Relaxed structures from a DFT study of one He atom in amorphous Al3O3N

They can include metastable forms, forms that only their symmetry keeps from distorting, and reference structures, such as a clean host or a free molecule. Many lattices were held, and may come from another functional. Learned potentials proposed many of the starting structures, and made any amorphous part.

A cell of the film with one added He (48 Al, 1 He, 16 N and 48 O atoms), relaxed in r2SCAN+rVV10:
113
Lattice="10.7521 0.0574 -0.0054 0.0575 10.6092 -0.0894 -0.0056 -0.0897 10.7715" pbc="T T T"
Al 10.289 10.419 0.11
Al 5.252 0.328 0.288
O 6.852 1.042 0.611
O 8.49 3.971 0.642
O 8.963 6.663 0.65
O 0.208 8.577 0.611
Al 7.06 2.804 0.67
O 4.366 7.023 0.778
O 5.872 9.453 1.008
O 4.08 1.277 1.288
Al 2.524 0.353 1.35
Al 5.545 5.58 1.44
O 9.213 0.269 1.584
Al 1.384 2.982 1.743
N 2.947 3.985 1.746
O 3.08 9.306 1.668
Al 7.492 10.294 1.665
N 5.91 3.666 1.808
Al 1.463 8.429 1.813
Al 4.667 8.434 1.823
Al 4.342 2.811 2.23
O 1.794 6.803 2.179
Al 9.076 4.152 2.266
O 6.704 6.604 2.321
Al 8.388 7.093 2.318
O 8.455 8.828 2.404
O 0.044 3.737 2.504
O 1.804 1.46 2.58
Al 2.773 5.563 2.838
O 0.752 9.676 2.864
O 4.475 5.86 3.066
Al 9.711 10.031 3.071
O 6.754 0.304 3.244
O 8.224 2.938 3.202
N 9.233 5.719 3.324
O 5.181 8.477 3.538
Al 6.514 3.323 3.656
O 10.118 1.081 3.946
Al 1.059 0.54 3.969
O 4.837 2.59 3.964
Al 10.739 4.846 3.965
Al 5.776 6.726 4.038
He 0.244 7.52 3.972
Al 5.728 10.061 4.166
N 1.699 5.199 4.468
Al 9.055 2.236 4.685
N 6.613 4.823 4.676
O 7.439 7.433 4.729
O 9.577 9.366 4.749
O 4.115 0.176 4.809
Al 8.134 5.791 4.82
O 10.087 3.692 5.181
O 2.919 7.849 5.212
O 2.217 2.095 5.323
Al 4.093 1.988 5.475
Al 8.088 8.858 5.529
Al 3.108 9.568 5.494
N 1.422 10.246 5.485
O 7.533 2.068 5.551
Al 2.203 3.852 5.627
Al 1.735 6.665 5.596
O 6.694 9.978 5.706
O 5.133 6.569 5.788
Al 5.424 4.834 6.061
Al 10.707 9.286 6.261
N 3.85 3.944 6.357
O 8.922 5.797 6.396
O 0.359 7.383 6.42
Al 6.744 0.969 6.627
Al 1.324 1.091 6.681
O 10.436 1.672 6.737
Al 4.033 7.381 6.82
O 5.026 1.471 6.994
Al 10.379 3.407 6.971
O 4.04 9.193 6.986
N 9 8.792 7.126
O 1.298 4.02 7.195
O 2.514 6.408 7.272
O 6.295 4.565 7.612
Al 9.474 7.072 7.569
Al 8.04 4.909 7.679
O 0.998 9.348 7.915
Al 2.929 4.548 7.989
O 7.701 0.691 8.107
N 9.124 3.62 8.217
Al 1.348 7.624 8.217
N 2.111 1.222 8.315
Al 3.94 1.563 8.526
Al 4.973 9.137 8.511
Al 8.193 9.623 8.502
N 4.752 7.237 8.571
N 8.162 6.378 8.819
Al 8.505 2.094 8.926
O 10.683 6.979 8.945
O 6.671 8.837 8.897
Al 2.249 10.043 9.138
N 3.998 3.316 9.246
Al 5.724 4.032 9.241
Al 6.448 6.971 9.169
N 4.257 -0.032 9.523
O 2.465 8.222 9.52
Al 0.857 1.621 9.692
O 6.922 2.778 9.652
O 2.662 5.425 9.672
O 9.857 1.292 9.804
O 9.131 9.271 9.935
Al 3.589 6.927 9.959
N 6.227 5.441 10.391
Al 8.101 5.364 10.425
Al 9.855 7.675 10.361
Al 2.854 3.933 10.616
N 1.321 0.167 10.748
O 1.307 3.002 10.708

A cell of the film with one added He (48 Al, 1 He, 16 N and 48 O atoms), relaxed in r2SCAN+rVV10:
113
Lattice="10.7521 0.0574 -0.0054 0.0575 10.6092 -0.0894 -0.0056 -0.0897 10.7715" pbc="T T T"
Al 10.307 10.428 0.102
Al 5.271 0.371 0.26
O 8.516 3.984 0.645
O 9.007 6.66 0.64
O 0.241 8.58 0.603
O 6.857 1.076 0.661
Al 7.081 2.832 0.674
O 4.383 7.045 0.779
O 5.868 9.504 1.022
O 4.05 1.389 1.147
Al 2.533 0.384 1.283
Al 5.57 5.614 1.429
O 9.234 0.281 1.577
O 3.084 9.337 1.643
Al 1.4 3 1.736
N 2.947 4.027 1.737
Al 7.512 10.304 1.68
N 5.92 3.703 1.794
Al 1.47 8.452 1.831
Al 4.673 8.46 1.824
Al 4.343 2.859 2.193
Al 9.1 4.168 2.269
O 6.734 6.622 2.319
O 1.788 6.845 2.262
Al 8.424 7.1 2.302
O 8.486 8.827 2.369
O 0.063 3.749 2.509
O 1.829 1.464 2.554
He 4.529 0.168 2.818
Al 2.792 5.586 2.846
O 0.755 9.689 2.866
O 4.496 5.883 3.06
Al 9.717 10.033 3.068
O 8.223 2.958 3.194
O 6.873 0.247 3.325
N 9.261 5.739 3.326
O 5.197 8.499 3.543
Al 6.511 3.365 3.627
O 10.127 1.087 3.949
O 4.851 2.579 3.927
Al 1.071 0.551 3.952
Al 10.764 4.869 3.969
Al 5.796 6.748 4.034
Al 5.789 10.047 4.234
N 1.729 5.202 4.467
Al 9.058 2.25 4.672
N 6.631 4.842 4.67
O 7.452 7.452 4.733
O 9.617 9.332 4.729
Al 8.152 5.812 4.814
O 4.191 0.187 4.933
O 10.104 3.701 5.174
O 2.954 7.871 5.214
O 2.251 2.108 5.309
Al 4.136 2.009 5.487
Al 8.13 8.862 5.536
Al 3.131 9.588 5.525
N 1.448 10.266 5.468
O 7.569 2.076 5.578
Al 2.23 3.86 5.622
Al 1.765 6.684 5.565
O 5.156 6.583 5.787
O 6.736 9.972 5.772
Al 5.451 4.85 6.06
Al 10.748 9.28 6.232
N 3.88 3.953 6.343
O 8.94 5.806 6.388
O 0.377 7.379 6.373
Al 6.778 0.985 6.655
Al 1.355 1.11 6.665
O 10.47 1.685 6.756
Al 4.056 7.387 6.823
O 5.079 1.52 7.022
Al 10.401 3.418 6.967
O 4.042 9.19 7.018
N 9.046 8.803 7.123
O 1.325 4.026 7.19
O 2.538 6.413 7.257
O 6.323 4.581 7.61
Al 9.508 7.08 7.554
Al 8.066 4.922 7.674
O 1.044 9.338 7.879
Al 2.954 4.561 7.981
O 7.732 0.7 8.131
N 9.151 3.637 8.223
Al 1.388 7.623 8.208
N 2.145 1.231 8.299
Al 3.97 1.582 8.524
Al 5.006 9.139 8.515
Al 8.227 9.628 8.497
N 4.786 7.236 8.569
N 8.197 6.391 8.811
Al 8.531 2.111 8.932
O 10.718 6.985 8.927
O 6.704 8.841 8.901
Al 2.278 10.048 9.105
N 4.018 3.342 9.236
Al 5.748 4.049 9.238
Al 6.484 6.979 9.163
N 4.291 -0.021 9.505
O 2.498 8.232 9.508
Al 0.875 1.629 9.667
O 6.94 2.789 9.658
O 2.676 5.444 9.667
O 9.875 1.311 9.809
O 9.165 9.275 9.926
Al 3.617 6.939 9.953
Al 9.891 7.68 10.349
Al 8.139 5.371 10.413
N 6.261 5.459 10.387
Al 2.866 3.947 10.604
N 1.329 0.165 10.705
O 1.33 3.002 10.7

A cell of the film with one added He (48 Al, 1 He, 16 N and 48 O atoms), relaxed in r2SCAN+rVV10:
113
Lattice="10.7521 0.0574 -0.0054 0.0575 10.6092 -0.0894 -0.0056 -0.0897 10.7715" pbc="T T T"
Al 10.262 10.36 0.092
Al 5.207 0.335 0.295
O 6.816 1.034 0.604
O 0.178 8.53 0.599
Al 7.052 2.796 0.7
O 8.478 3.977 0.683
O 8.933 6.66 0.682
O 4.317 7.007 0.807
O 5.817 9.446 1.002
O 4.04 1.273 1.308
He 10.17 2.126 1.273
Al 2.484 0.344 1.353
Al 5.52 5.556 1.478
O 9.154 0.179 1.552
O 3.027 9.292 1.683
Al 7.432 10.278 1.666
Al 1.372 3.003 1.776
N 5.912 3.645 1.848
N 2.948 3.983 1.767
Al 1.412 8.401 1.831
Al 4.621 8.429 1.835
Al 4.342 2.802 2.262
Al 9.077 4.191 2.308
O 6.68 6.584 2.344
O 1.726 6.792 2.265
Al 8.354 7.096 2.345
O 0.071 3.844 2.526
O 8.356 8.823 2.454
O 1.749 1.45 2.581
Al 2.757 5.557 2.865
O 0.694 9.645 2.862
O 4.454 5.855 3.09
Al 9.656 9.999 3.063
O 6.679 0.337 3.222
O 8.262 2.952 3.238
N 9.217 5.766 3.362
O 5.159 8.476 3.542
Al 6.542 3.262 3.724
Al 1.004 0.506 3.95
O 10.069 1.058 3.916
O 4.823 2.583 3.996
Al 10.744 4.93 3.983
Al 5.753 6.72 4.057
Al 5.692 10.066 4.162
N 1.713 5.207 4.498
Al 9.097 2.24 4.749
N 6.595 4.805 4.702
O 9.563 9.321 4.734
O 4.086 0.177 4.826
Al 8.106 5.785 4.848
O 7.393 7.419 4.765
O 10.087 3.756 5.183
O 2.912 7.868 5.225
O 2.2 2.109 5.34
Al 4.064 1.986 5.492
O 7.496 2.081 5.517
Al 8.064 8.848 5.524
Al 3.079 9.583 5.517
N 1.386 10.254 5.481
Al 1.731 6.682 5.591
Al 2.191 3.861 5.651
O 6.683 9.989 5.687
O 5.101 6.559 5.805
Al 5.406 4.828 6.082
Al 10.691 9.252 6.236
N 3.833 3.942 6.39
O 8.882 5.794 6.43
O 0.322 7.364 6.373
Al 6.719 0.977 6.612
O 10.373 1.719 6.615
Al 1.269 1.114 6.656
Al 4.015 7.387 6.835
O 5.003 1.465 7.004
Al 10.36 3.451 6.967
O 4.018 9.2 7.006
N 8.98 8.79 7.118
O 1.282 4.021 7.222
O 2.492 6.418 7.281
O 6.274 4.572 7.644
Al 9.45 7.073 7.57
Al 8.017 4.911 7.719
O 0.988 9.316 7.898
Al 2.914 4.542 8.011
O 7.676 0.696 8.09
N 9.108 3.612 8.221
Al 1.339 7.604 8.229
N 2.054 1.219 8.302
Al 3.896 1.559 8.524
Al 4.946 9.142 8.53
Al 8.169 9.625 8.49
N 4.731 7.242 8.591
Al 8.478 2.09 8.928
N 8.148 6.385 8.862
O 10.669 6.951 8.928
O 6.647 8.846 8.899
Al 2.215 10.03 9.133
Al 6.425 6.975 9.194
N 3.979 3.3 9.264
Al 5.703 4.024 9.267
N 4.21 -0.028 9.531
O 2.44 8.211 9.535
Al 0.832 1.611 9.707
O 6.921 2.789 9.678
O 2.648 5.414 9.688
O 9.833 1.262 9.768
O 9.116 9.234 9.905
Al 3.569 6.92 9.976
Al 9.814 7.632 10.343
N 6.192 5.438 10.418
Al 8.063 5.361 10.47
Al 2.845 3.919 10.636
N 1.283 0.143 10.746
O 1.304 2.983 10.732
